Relaxed structures from a DFT study of the reaction AsH3(g) → AsH2* + H* (dissociative adsorption) at the two atoms of one dimer (bare Si and bare Si) on clean Si(001)-2×1, strained by +3.0% in its plane

They can include metastable forms and reference structures, such as a clean host or a free molecule. Learned potentials proposed many of the starting structures, and made any amorphous part.

A slab (H32Si112), relaxed in r2SCAN+rVV10 with the first 64 atoms held:
144
Lattice="15.836 0 0 0 15.836 0 0 0 22.5" pbc="T T F"
H 1.98 0.826 6
H 5.939 0.826 6
H 9.898 0.826 6
H 13.857 0.826 6
H 1.98 3.134 6
H 5.939 3.134 6
H 9.898 3.134 6
H 13.857 3.134 6
H 1.98 4.785 6
H 5.939 4.785 6
H 9.898 4.785 6
H 13.857 4.785 6
H 1.98 7.093 6
H 5.939 7.093 6
H 9.898 7.093 6
H 13.857 7.093 6
H 1.98 8.743 6
H 5.939 8.743 6
H 9.898 8.743 6
H 13.857 8.743 6
H 1.98 11.052 6
H 5.939 11.052 6
H 9.898 11.052 6
H 13.857 11.052 6
H 1.98 12.703 6
H 5.939 12.703 6
H 9.898 12.703 6
H 13.857 12.703 6
H 1.98 15.011 6
H 5.939 15.011 6
H 9.898 15.011 6
H 13.857 15.011 6
Si 1.98 1.98 6.943
Si 5.939 1.98 6.943
Si 9.898 1.98 6.943
Si 13.857 1.98 6.943
Si 1.98 5.939 6.943
Si 5.939 5.939 6.943
Si 9.898 5.939 6.943
Si 13.857 5.939 6.943
Si 1.98 9.898 6.943
Si 5.939 9.898 6.943
Si 9.898 9.898 6.943
Si 13.857 9.898 6.943
Si 1.98 13.857 6.943
Si 5.939 13.857 6.943
Si 9.898 13.857 6.943
Si 13.857 13.857 6.943
Si 0 1.98 8.273
Si 3.959 1.98 8.273
Si 7.918 1.98 8.273
Si 11.877 1.98 8.273
Si 0 5.939 8.273
Si 3.959 5.939 8.273
Si 7.918 5.939 8.273
Si 11.877 5.939 8.273
Si 0 9.898 8.273
Si 3.959 9.898 8.273
Si 7.918 9.898 8.273
Si 11.877 9.898 8.273
Si 0 13.857 8.273
Si 3.959 13.857 8.273
Si 7.918 13.857 8.273
Si 11.877 13.857 8.273
Si 4.02 0 9.597
Si 7.905 0 9.602
Si 11.938 0 9.597
Si 15.823 0 9.602
Si 3.972 3.959 9.602
Si 7.856 3.959 9.597
Si 11.89 3.959 9.602
Si 15.775 3.959 9.598
Si 4.02 7.918 9.598
Si 7.905 7.918 9.602
Si 11.938 7.918 9.597
Si 15.823 7.918 9.602
Si 3.972 11.877 9.602
Si 7.857 11.877 9.598
Si 11.89 11.877 9.602
Si 15.774 11.877 9.597
Si 2.014 0 10.821
Si 9.932 0 10.822
Si 1.945 3.958 10.822
Si 9.862 3.959 10.822
Si 2.014 7.918 10.822
Si 9.932 7.918 10.822
Si 1.944 11.877 10.822
Si 9.863 11.877 10.822
Si 5.966 0 11.035
Si 13.884 0 11.035
Si 5.91 3.959 11.035
Si 13.829 3.959 11.035
Si 5.966 7.918 11.035
Si 13.884 7.919 11.035
Si 5.91 11.877 11.035
Si 13.828 11.877 11.035
Si 1.98 1.979 12.107
Si 9.896 1.979 12.107
Si 1.979 5.938 12.106
Si 9.896 5.938 12.106
Si 1.978 9.897 12.107
Si 9.897 9.897 12.107
Si 1.978 13.857 12.106
Si 9.897 13.857 12.106
Si 5.938 1.979 12.422
Si 13.856 1.98 12.421
Si 5.938 5.939 12.422
Si 13.856 5.938 12.422
Si 5.938 9.898 12.421
Si 13.856 9.898 12.422
Si 5.938 13.856 12.422
Si 13.856 13.857 12.422
Si 3.83 1.879 13.624
Si 11.748 1.881 13.624
Si 0.128 2.077 13.623
Si 8.046 2.079 13.625
Si 0.129 5.841 13.622
Si 8.046 5.839 13.624
Si 3.83 6.038 13.623
Si 11.748 6.037 13.623
Si 3.83 9.8 13.624
Si 11.748 9.799 13.624
Si 0.127 9.997 13.625
Si 8.046 9.995 13.623
Si 0.128 13.758 13.624
Si 8.046 13.759 13.622
Si 3.83 13.955 13.623
Si 11.748 13.957 13.623
Si 1.01 -0.001 14.334
Si 8.927 0.002 14.335
Si 2.951 3.958 14.332
Si 10.866 3.959 14.333
Si 1.009 7.92 14.334
Si 8.927 7.917 14.334
Si 2.948 11.878 14.332
Si 10.868 11.878 14.333
Si 3.234 -0.001 14.982
Si 11.152 0.001 14.981
Si 0.728 3.959 14.974
Si 8.642 3.959 14.982
Si 3.233 7.919 14.978
Si 11.15 7.918 14.978
Si 0.724 11.878 14.982
Si 8.645 11.877 14.975

A slab (AsH35Si112), relaxed in r2SCAN+rVV10 with the first 64 atoms held:
148
Lattice="15.836 0 0 0 15.836 0 0 0 25" pbc="T T F"
H 1.98 0.826 6
H 5.939 0.826 6
H 9.898 0.826 6
H 13.857 0.826 6
H 1.98 3.134 6
H 5.939 3.134 6
H 9.898 3.134 6
H 13.857 3.134 6
H 1.98 4.785 6
H 5.939 4.785 6
H 9.898 4.785 6
H 13.857 4.785 6
H 1.98 7.093 6
H 5.939 7.093 6
H 9.898 7.093 6
H 13.857 7.093 6
H 1.98 8.743 6
H 5.939 8.743 6
H 9.898 8.743 6
H 13.857 8.743 6
H 1.98 11.052 6
H 5.939 11.052 6
H 9.898 11.052 6
H 13.857 11.052 6
H 1.98 12.703 6
H 5.939 12.703 6
H 9.898 12.703 6
H 13.857 12.703 6
H 1.98 15.011 6
H 5.939 15.011 6
H 9.898 15.011 6
H 13.857 15.011 6
Si 1.98 1.98 6.942
Si 5.939 1.98 6.942
Si 9.898 1.98 6.942
Si 13.857 1.98 6.942
Si 1.98 5.939 6.942
Si 5.939 5.939 6.942
Si 9.898 5.939 6.942
Si 13.857 5.939 6.942
Si 1.98 9.898 6.942
Si 5.939 9.898 6.942
Si 9.898 9.898 6.942
Si 13.857 9.898 6.942
Si 1.98 13.857 6.942
Si 5.939 13.857 6.942
Si 9.898 13.857 6.942
Si 13.857 13.857 6.942
Si 0 1.98 8.273
Si 3.959 1.98 8.273
Si 7.918 1.98 8.273
Si 11.877 1.98 8.273
Si 0 5.939 8.273
Si 3.959 5.939 8.273
Si 7.918 5.939 8.273
Si 11.877 5.939 8.273
Si 0 9.898 8.273
Si 3.959 9.898 8.273
Si 7.918 9.898 8.273
Si 11.877 9.898 8.273
Si 0 13.857 8.273
Si 3.959 13.857 8.273
Si 7.918 13.857 8.273
Si 11.877 13.857 8.273
Si 4.019 0 9.597
Si 7.904 0 9.601
Si 11.933 0 9.6
Si 15.82 0 9.602
Si 3.972 3.96 9.602
Si 7.863 3.961 9.599
Si 11.893 3.959 9.603
Si 15.774 3.961 9.599
Si 4.019 7.918 9.592
Si 7.907 7.918 9.601
Si 11.94 7.918 9.596
Si 15.82 7.918 9.604
Si 3.972 11.876 9.602
Si 7.863 11.875 9.599
Si 11.893 11.877 9.602
Si 15.774 11.875 9.599
Si 2.011 0 10.82
Si 9.926 0 10.827
Si 1.945 3.963 10.824
Si 9.871 3.964 10.826
Si 2.016 7.918 10.816
Si 9.935 7.918 10.82
Si 1.945 11.873 10.823
Si 9.871 11.872 10.826
Si 5.965 0 11.033
Si 13.881 0 11.037
Si 5.912 3.958 11.031
Si 13.829 3.965 11.039
Si 5.962 7.918 11.024
Si 13.882 7.918 11.037
Si 5.912 11.878 11.031
Si 13.829 11.871 11.039
Si 1.978 1.98 12.106
Si 9.894 1.981 12.109
Si 1.983 5.944 12.108
Si 9.906 5.939 12.103
Si 1.983 9.892 12.109
Si 9.907 9.898 12.103
Si 1.978 13.856 12.105
Si 9.895 13.855 12.108
Si 5.939 1.979 12.418
Si 13.853 1.982 12.421
Si 5.938 5.942 12.409
Si 13.842 5.945 12.43
Si 5.939 9.894 12.408
Si 13.841 9.891 12.43
Si 5.939 13.857 12.418
Si 13.853 13.854 12.421
Si 3.831 1.883 13.618
Si 11.745 1.895 13.622
Si 0.125 2.078 13.623
Si 8.041 2.082 13.625
Si 0.124 5.852 13.624
Si 8.06 5.866 13.574
Si 3.839 6.044 13.625
Si 11.737 6.068 13.649
Si 3.84 9.792 13.625
Si 11.738 9.768 13.649
Si 0.124 9.985 13.625
Si 8.061 9.972 13.573
Si 0.126 13.757 13.622
Si 8.042 13.752 13.625
Si 11.744 13.94 13.621
Si 3.831 13.953 13.617
Si 1.006 0 14.332
Si 8.914 0 14.333
Si 2.958 3.965 14.33
Si 10.873 3.986 14.317
Si 10.871 11.849 14.316
Si 2.958 11.87 14.329
Si 1.015 7.918 14.355
Si 8.823 7.919 14.539
Si 11.137 0 14.949
Si 8.643 3.986 14.939
Si 8.641 11.849 14.945
Si 3.232 0 14.971
Si 0.733 3.965 14.965
Si 3.259 7.918 15.01
Si 0.734 11.871 14.966
Si 11.182 7.918 15.116
H 6.105 7.953 16.448
As 7.602 7.934 16.628
H 7.773 6.774 17.561
H 7.803 9.095 17.554

A slab (AsH35Si112), relaxed in r2SCAN+rVV10 with the first 64 atoms held:
148
Lattice="15.836 0 0 0 15.836 0 0 0 25" pbc="T T F"
H 1.98 0.826 6
H 5.939 0.826 6
H 9.898 0.826 6
H 13.857 0.826 6
H 1.98 3.134 6
H 5.939 3.134 6
H 9.898 3.134 6
H 13.857 3.134 6
H 1.98 4.785 6
H 5.939 4.785 6
H 9.898 4.785 6
H 13.857 4.785 6
H 1.98 7.093 6
H 5.939 7.093 6
H 9.898 7.093 6
H 13.857 7.093 6
H 1.98 8.743 6
H 5.939 8.743 6
H 9.898 8.743 6
H 13.857 8.743 6
H 1.98 11.052 6
H 5.939 11.052 6
H 9.898 11.052 6
H 13.857 11.052 6
H 1.98 12.703 6
H 5.939 12.703 6
H 9.898 12.703 6
H 13.857 12.703 6
H 1.98 15.011 6
H 5.939 15.011 6
H 9.898 15.011 6
H 13.857 15.011 6
Si 1.98 1.98 6.942
Si 5.939 1.98 6.942
Si 9.898 1.98 6.942
Si 13.857 1.98 6.942
Si 1.98 5.939 6.942
Si 5.939 5.939 6.942
Si 9.898 5.939 6.942
Si 13.857 5.939 6.942
Si 1.98 9.898 6.942
Si 5.939 9.898 6.942
Si 9.898 9.898 6.942
Si 13.857 9.898 6.942
Si 1.98 13.857 6.942
Si 5.939 13.857 6.942
Si 9.898 13.857 6.942
Si 13.857 13.857 6.942
Si 0 1.98 8.273
Si 3.959 1.98 8.273
Si 7.918 1.98 8.273
Si 11.877 1.98 8.273
Si 0 5.939 8.273
Si 3.959 5.939 8.273
Si 7.918 5.939 8.273
Si 11.877 5.939 8.273
Si 0 9.898 8.273
Si 3.959 9.898 8.273
Si 7.918 9.898 8.273
Si 11.877 9.898 8.273
Si 0 13.857 8.273
Si 3.959 13.857 8.273
Si 7.918 13.857 8.273
Si 11.877 13.857 8.273
Si 4.018 0 9.597
Si 7.904 0 9.601
Si 11.932 0 9.6
Si 15.819 0 9.602
Si 3.973 3.96 9.603
Si 7.864 3.961 9.6
Si 11.893 3.959 9.602
Si 15.774 3.96 9.599
Si 4.021 7.918 9.592
Si 7.908 7.918 9.601
Si 11.94 7.918 9.596
Si 15.82 7.918 9.603
Si 3.973 11.876 9.602
Si 7.863 11.875 9.6
Si 11.892 11.877 9.603
Si 15.773 11.876 9.598
Si 2.011 0 10.821
Si 9.925 0 10.828
Si 1.944 3.964 10.823
Si 9.871 3.963 10.827
Si 2.015 7.918 10.814
Si 9.935 7.918 10.822
Si 1.944 11.873 10.822
Si 9.871 11.871 10.828
Si 5.966 0.001 11.033
Si 13.88 0 11.036
Si 5.913 3.96 11.032
Si 13.829 3.965 11.039
Si 5.964 7.918 11.026
Si 13.882 7.918 11.037
Si 5.913 11.876 11.032
Si 13.829 11.871 11.038
Si 1.977 1.981 12.106
Si 9.893 1.98 12.11
Si 1.982 5.945 12.105
Si 9.907 5.937 12.104
Si 1.982 9.892 12.106
Si 9.907 9.897 12.105
Si 1.977 13.855 12.105
Si 9.894 13.855 12.109
Si 5.941 1.981 12.418
Si 13.85 1.983 12.421
Si 5.94 5.943 12.413
Si 13.842 5.944 12.43
Si 5.94 9.893 12.412
Si 13.841 9.892 12.429
Si 5.941 13.856 12.418
Si 13.851 13.854 12.421
Si 3.832 1.886 13.616
Si 11.742 1.897 13.622
Si 0.123 2.082 13.621
Si 8.043 2.084 13.627
Si 0.125 5.852 13.623
Si 8.063 5.864 13.578
Si 3.837 6.045 13.623
Si 3.837 9.791 13.622
Si 0.124 9.984 13.623
Si 8.062 9.973 13.579
Si 0.124 13.755 13.62
Si 8.043 13.751 13.627
Si 11.743 13.94 13.622
Si 3.832 13.952 13.615
Si 11.739 6.067 13.651
Si 11.739 9.77 13.651
Si 1.001 0.001 14.328
Si 8.913 0 14.333
Si 2.954 3.966 14.327
Si 10.87 3.988 14.319
Si 10.87 11.85 14.319
Si 2.954 11.87 14.324
Si 1.017 7.918 14.354
Si 8.833 7.918 14.537
Si 11.136 0.001 14.949
Si 3.225 0.001 14.958
Si 0.73 3.966 14.97
Si 8.641 3.986 14.951
Si 3.26 7.918 15.009
Si 0.731 11.87 14.966
Si 8.641 11.85 14.952
Si 11.191 7.919 15.119
H 6.182 7.914 16.558
As 7.683 7.916 16.666
H 7.911 6.759 17.591
H 7.908 9.077 17.587

A slab (AsH35Si112), relaxed in r2SCAN+rVV10 with the first 64 atoms held:
148
Lattice="15.836 0 0 0 15.836 0 0 0 25" pbc="T T F"
H 1.98 0.826 6
H 5.939 0.826 6
H 9.898 0.826 6
H 13.857 0.826 6
H 1.98 3.134 6
H 5.939 3.134 6
H 9.898 3.134 6
H 13.857 3.134 6
H 1.98 4.785 6
H 5.939 4.785 6
H 9.898 4.785 6
H 13.857 4.785 6
H 1.98 7.093 6
H 5.939 7.093 6
H 9.898 7.093 6
H 13.857 7.093 6
H 1.98 8.743 6
H 5.939 8.743 6
H 9.898 8.743 6
H 13.857 8.743 6
H 1.98 11.052 6
H 5.939 11.052 6
H 9.898 11.052 6
H 13.857 11.052 6
H 1.98 12.703 6
H 5.939 12.703 6
H 9.898 12.703 6
H 13.857 12.703 6
H 1.98 15.011 6
H 5.939 15.011 6
H 9.898 15.011 6
H 13.857 15.011 6
Si 1.98 1.98 6.942
Si 5.939 1.98 6.942
Si 9.898 1.98 6.942
Si 13.857 1.98 6.942
Si 1.98 5.939 6.942
Si 5.939 5.939 6.942
Si 9.898 5.939 6.942
Si 13.857 5.939 6.942
Si 1.98 9.898 6.942
Si 5.939 9.898 6.942
Si 9.898 9.898 6.942
Si 13.857 9.898 6.942
Si 1.98 13.857 6.942
Si 5.939 13.857 6.942
Si 9.898 13.857 6.942
Si 13.857 13.857 6.942
Si 0 1.98 8.273
Si 3.959 1.98 8.273
Si 7.918 1.98 8.273
Si 11.877 1.98 8.273
Si 0 5.939 8.273
Si 3.959 5.939 8.273
Si 7.918 5.939 8.273
Si 11.877 5.939 8.273
Si 0 9.898 8.273
Si 3.959 9.898 8.273
Si 7.918 9.898 8.273
Si 11.877 9.898 8.273
Si 0 13.857 8.273
Si 3.959 13.857 8.273
Si 7.918 13.857 8.273
Si 11.877 13.857 8.273
Si 4.021 -0.001 9.599
Si 7.902 0 9.603
Si 15.823 -0.001 9.602
Si 3.975 3.959 9.602
Si 7.862 3.959 9.6
Si 11.891 3.959 9.601
Si 15.776 3.959 9.597
Si 4.021 7.919 9.598
Si 7.902 7.918 9.603
Si 11.932 7.92 9.599
Si 15.823 7.919 9.602
Si 3.975 11.877 9.603
Si 7.855 11.877 9.596
Si 11.888 11.877 9.601
Si 15.775 11.877 9.592
Si 11.932 15.834 9.599
Si 1.948 3.959 10.821
Si 9.869 3.959 10.827
Si 2.014 7.922 10.823
Si 9.924 7.923 10.827
Si 1.944 11.877 10.815
Si 9.861 11.877 10.821
Si 2.015 15.832 10.823
Si 9.924 15.831 10.827
Si 13.883 0 11.032
Si 5.914 3.958 11.037
Si 13.83 3.958 11.033
Si 5.966 7.924 11.038
Si 13.883 7.918 11.032
Si 5.913 11.877 11.037
Si 13.832 11.877 11.025
Si 5.966 15.83 11.039
Si 1.982 1.978 12.106
Si 9.901 1.978 12.109
Si 1.981 5.939 12.105
Si 9.901 5.94 12.108
Si 1.978 9.903 12.107
Si 9.889 9.897 12.104
Si 1.978 13.851 12.106
Si 9.889 13.857 12.104
Si 5.942 1.976 12.421
Si 13.856 1.979 12.418
Si 5.942 5.941 12.421
Si 13.855 5.939 12.418
Si 5.952 9.902 12.429
Si 13.856 9.901 12.411
Si 5.952 13.851 12.43
Si 13.856 13.852 12.411
Si 3.833 1.877 13.623
Si 11.754 1.875 13.626
Si 0.128 2.074 13.617
Si 8.05 2.062 13.622
Si 0.128 5.843 13.617
Si 8.05 5.855 13.621
Si 3.833 6.04 13.621
Si 11.753 6.043 13.625
Si 3.834 9.81 13.624
Si 11.734 9.823 13.578
Si 0.123 10.003 13.622
Si 8.056 10.025 13.649
Si 8.056 13.729 13.648
Si 0.123 13.751 13.622
Si 3.834 13.945 13.624
Si 11.734 13.931 13.577
Si 2.955 3.958 14.33
Si 10.882 3.959 14.331
Si 1.003 7.925 14.326
Si 8.924 7.946 14.317
Si 1.004 15.828 14.328
Si 8.924 15.808 14.317
Si 2.942 11.877 14.353
Si 10.965 11.877 14.538
Si 8.659 3.959 14.946
Si 11.154 7.944 14.948
Si 11.153 15.809 14.947
Si 0.731 3.958 14.964
Si 3.227 7.924 14.97
Si 0.699 11.877 15.009
Si 3.228 15.83 14.973
Si 8.606 11.877 15.111
H 13.595 11.883 16.606
As 12.091 11.881 16.677
H 11.843 10.725 17.598
H 11.84 13.043 17.589

A slab (H32Si112), relaxed in r2SCAN+rVV10 with the first 64 atoms held:
144
Lattice="15.836 0 0 0 15.836 0 0 0 25" pbc="T T F"
H 1.98 0.826 6
H 5.939 0.826 6
H 9.898 0.826 6
H 13.857 0.826 6
H 1.98 3.134 6
H 5.939 3.134 6
H 9.898 3.134 6
H 13.857 3.134 6
H 1.98 4.785 6
H 5.939 4.785 6
H 9.898 4.785 6
H 13.857 4.785 6
H 1.98 7.093 6
H 5.939 7.093 6
H 9.898 7.093 6
H 13.857 7.093 6
H 1.98 8.743 6
H 5.939 8.743 6
H 9.898 8.743 6
H 13.857 8.743 6
H 1.98 11.052 6
H 5.939 11.052 6
H 9.898 11.052 6
H 13.857 11.052 6
H 1.98 12.703 6
H 5.939 12.703 6
H 9.898 12.703 6
H 13.857 12.703 6
H 1.98 15.011 6
H 5.939 15.011 6
H 9.898 15.011 6
H 13.857 15.011 6
Si 1.98 1.98 6.942
Si 5.939 1.98 6.942
Si 9.898 1.98 6.942
Si 13.857 1.98 6.942
Si 1.98 5.939 6.942
Si 5.939 5.939 6.942
Si 9.898 5.939 6.942
Si 13.857 5.939 6.942
Si 1.98 9.898 6.942
Si 5.939 9.898 6.942
Si 9.898 9.898 6.942
Si 13.857 9.898 6.942
Si 1.98 13.857 6.942
Si 5.939 13.857 6.942
Si 9.898 13.857 6.942
Si 13.857 13.857 6.942
Si 0 1.98 8.273
Si 3.959 1.98 8.273
Si 7.918 1.98 8.273
Si 11.877 1.98 8.273
Si 0 5.939 8.273
Si 3.959 5.939 8.273
Si 7.918 5.939 8.273
Si 11.877 5.939 8.273
Si 0 9.898 8.273
Si 3.959 9.898 8.273
Si 7.918 9.898 8.273
Si 11.877 9.898 8.273
Si 0 13.857 8.273
Si 3.959 13.857 8.273
Si 7.918 13.857 8.273
Si 11.877 13.857 8.273
Si 4.021 0 9.597
Si 7.906 0 9.602
Si 11.939 0 9.597
Si 15.824 0 9.602
Si 3.971 3.959 9.603
Si 7.856 3.959 9.597
Si 11.889 3.959 9.603
Si 15.775 3.959 9.597
Si 4.021 7.918 9.597
Si 7.906 7.918 9.602
Si 11.939 7.918 9.597
Si 15.824 7.918 9.602
Si 3.971 11.877 9.603
Si 7.856 11.877 9.597
Si 11.889 11.877 9.603
Si 15.774 11.877 9.597
Si 2.015 -0.001 10.821
Si 9.933 0 10.821
Si 1.944 3.959 10.822
Si 9.861 3.959 10.821
Si 2.015 7.918 10.821
Si 9.933 7.918 10.821
Si 1.943 11.877 10.821
Si 9.862 11.877 10.822
Si 5.966 0 11.036
Si 13.885 0 11.036
Si 5.91 3.959 11.036
Si 13.829 3.959 11.036
Si 5.966 7.918 11.036
Si 13.885 7.918 11.036
Si 5.91 11.877 11.036
Si 13.828 11.877 11.036
Si 1.98 1.979 12.106
Si 9.897 1.979 12.106
Si 1.979 5.939 12.105
Si 9.897 5.938 12.105
Si 1.979 9.897 12.106
Si 9.898 9.898 12.106
Si 1.98 13.856 12.105
Si 9.898 13.857 12.105
Si 5.938 1.979 12.423
Si 13.856 1.979 12.423
Si 5.938 5.939 12.423
Si 13.856 5.939 12.423
Si 5.938 9.898 12.423
Si 13.857 9.898 12.423
Si 5.938 13.857 12.423
Si 13.857 13.857 12.423
Si 3.83 1.879 13.626
Si 11.748 1.881 13.625
Si 0.129 2.078 13.624
Si 8.047 2.08 13.626
Si 0.129 5.839 13.623
Si 8.047 5.838 13.625
Si 3.829 6.039 13.623
Si 11.747 6.037 13.625
Si 3.829 9.799 13.625
Si 11.748 9.797 13.625
Si 0.13 9.997 13.625
Si 8.047 9.997 13.624
Si 0.13 13.757 13.625
Si 8.048 13.757 13.623
Si 3.829 13.957 13.625
Si 11.748 13.957 13.623
Si 1.011 -0.001 14.335
Si 8.927 0.001 14.333
Si 2.951 3.958 14.333
Si 10.866 3.959 14.334
Si 1.01 7.919 14.333
Si 8.928 7.917 14.334
Si 2.949 11.878 14.334
Si 10.868 11.877 14.332
Si 3.236 0 14.987
Si 11.151 0 14.983
Si 0.728 3.959 14.979
Si 8.642 3.959 14.987
Si 3.234 7.919 14.984
Si 11.152 7.917 14.984
Si 0.725 11.877 14.985
Si 8.645 11.877 14.981
